Relaxed crystal structures

TlGeIBr2 (Cm), relaxed in optB86b-vdW:
{"group": "Cm", "cell": {"a": 7.805, "b": 7.698, "c": 5.982, "beta": 87.81}, "sites": [["Tl", "2a", 0, 0, 0], ["Ge", "2a", 0.4988, 0, 0.3916], ["I", "2a", 0.4787, 0, 0.8592], ["Br", "4b", 0.2269, 0.2516, 0.3486]]}

TlGeI3 (R3m), relaxed in optB86b-vdW:
{"group": "R3m", "cell": {"a": 8.189, "c": 10.642}, "sites": [["Tl", "3a", 0, 0, 0], ["Ge", "3a", 0, 0, 0.4406], ["I", "9b", 0.165, -0.165, 0.2426]]}

Tl2PbGeI6 (R3), relaxed in optB86b-vdW:
{"group": "R3", "cell": {"a": 8.386, "c": 20.774}, "sites": [["Tl", "3a", 0, 0, 0.293], ["Tl", "3a", 0, 0, 0.7892], ["Ge", "3a", 0, 0, -0.0001], ["Pb", "3a", 0, 0, 0.5014], ["I", "9b", 0.0634, 0.325, 0.0781], ["I", "9b", 0.6454, 0.9248, 0.5815]]}

Tl2SnGeI6 (R3), relaxed in optB86b-vdW:
{"group": "R3", "cell": {"a": 8.331, "c": 20.646}, "sites": [["Tl", "3a", 0, 0, 0.293], ["Tl", "3a", 0, 0, 0.7909], ["Ge", "3a", 0, 0, 0.002], ["Sn", "3a", 0, 0, 0.5028], ["I", "9b", 0.0699, 0.3281, 0.0815], ["I", "9b", 0.6516, 0.921, 0.5845]]}

Tl2PbGeI6 (R3), relaxed in r2SCAN:
{"group": "R3", "cell": {"a": 8.365, "c": 21.779}, "sites": [["Tl", "3a", 0, 0, 0.293], ["Tl", "3a", 0, 0, 0.7957], ["Ge", "3a", 0, 0, 0.0047], ["Pb", "3a", 0, 0, 0.5023], ["I", "9b", 0.0644, 0.3205, 0.0721], ["I", "9b", 0.6532, 0.9268, 0.5767]]}

Tl5BiGe2I12 (R3), relaxed in optB86b-vdW:
{"group": "R3", "cell": {"a": 8.482, "c": 39.925}, "sites": [["Tl", "3a", 0, 0, 0], ["Tl", "3a", 0, 0, 0.1415], ["Tl", "3a", 0, 0, 0.395], ["Tl", "3a", 0, 0, 0.607], ["Tl", "3a", 0, 0, 0.8724], ["Ge", "3a", 0, 0, 0.2402], ["Ge", "3a", 0, 0, 0.4886], ["Bi", "3a", 0, 0, 0.7299], ["I", "9b", 0.9643, 0.5897, 0.0151], ["I", "9b", 0.3319, 0.0907, 0.2718], ["I", "9b", 0.9443, 0.7016, 0.5281], ["I", "9b", 0.305, 0.0249, 0.7781]]}

TlGe3TeI5 (P3m1), relaxed in optB86b-vdW:
{"group": "P3m1", "cell": {"a": 4.276, "c": 22.021}, "sites": [["I", "1a", 0, 0, 0], ["Ge", "1b", "1/3", "2/3", 0.0799], ["Te", "1c", "2/3", "1/3", 0.1545], ["Tl", "1a", 0, 0, 0.2468], ["I", "1b", "1/3", "2/3", 0.3822], ["Ge", "1c", "2/3", "1/3", 0.4633], ["I", "1a", 0, 0, 0.541], ["I", "1b", "1/3", "2/3", 0.6913], ["Ge", "1a", 0, 0, 0.7718], ["I", "1c", "2/3", "1/3", 0.8499]]}

TlGe3TeBr5 (P3m1), relaxed in optB86b-vdW:
{"group": "P3m1", "cell": {"a": 4.113, "c": 20.612}, "sites": [["Br", "1a", 0, 0, 0], ["Ge", "1b", "1/3", "2/3", 0.0763], ["Te", "1c", "2/3", "1/3", 0.1595], ["Tl", "1a", 0, 0, 0.2622], ["Br", "1b", "1/3", "2/3", 0.404], ["Ge", "1c", "2/3", "1/3", 0.4828], ["Br", "1a", 0, 0, 0.557], ["Br", "1b", "1/3", "2/3", 0.7026], ["Ge", "1a", 0, 0, 0.7805], ["Br", "1c", "2/3", "1/3", 0.8553]]}

TlGe3TeI5 (P3m1), relaxed in r2SCAN:
{"group": "P3m1", "cell": {"a": 4.302, "c": 22.885}, "sites": [["I", "1a", 0, 0, 0], ["Ge", "1b", "1/3", "2/3", 0.0762], ["Te", "1c", "2/3", "1/3", 0.1477], ["Tl", "1a", 0, 0, 0.2359], ["I", "1b", "1/3", "2/3", 0.3789], ["Ge", "1c", "2/3", "1/3", 0.4558], ["I", "1a", 0, 0, 0.5301], ["I", "1b", "1/3", "2/3", 0.6893], ["Ge", "1a", 0, 0, 0.7659], ["I", "1c", "2/3", "1/3", 0.8404]]}

TlGe3TeI5 (P21/m), relaxed in optB86b-vdW:
{"group": "P2_1/m", "cell": {"a": 15.838, "b": 4.273, "c": 10.461, "beta": 92.44}, "sites": [["Tl", "2e", 0.5399, 0.75, 0.2116], ["Ge", "2e", 0.8159, 0.25, 0.1767], ["Ge", "2e", 0.0391, 0.75, 0.1501], ["Ge", "2e", 0.279, 0.25, 0.1957], ["Te", "2e", 0.1175, 0.25, 0.0033], ["I", "2e", 0.3556, 0.75, 0.0135], ["I", "2e", 0.7452, 0.75, 0.3354], ["I", "2e", 0.9673, 0.25, 0.3333], ["I", "2e", 0.1987, 0.75, 0.341], ["I", "2e", 0.4209, 0.25, 0.3743]]}

TlGe3TeI5 (Pm), relaxed in optB86b-vdW:
{"group": "Pm", "cell": {"a": 7.858, "b": 4.297, "c": 10.597, "beta": 91.65}, "sites": [["Te", "1a", 0, 0, 0], ["I", "1b", 0.5359, 0.5, 0.9846], ["Tl", "1a", 0.3485, 0, 0.1927], ["Ge", "1b", 0.8733, 0.5, 0.1882], ["I", "1b", 0.1447, 0.5, 0.3655], ["I", "1a", 0.7166, 0, 0.3471], ["Ge", "1a", 0.7139, 0, 0.834], ["Ge", "1b", 0.168, 0.5, 0.8345], ["I", "1a", 0.3242, 0, 0.6781], ["I", "1b", 0.8619, 0.5, 0.6713]]}
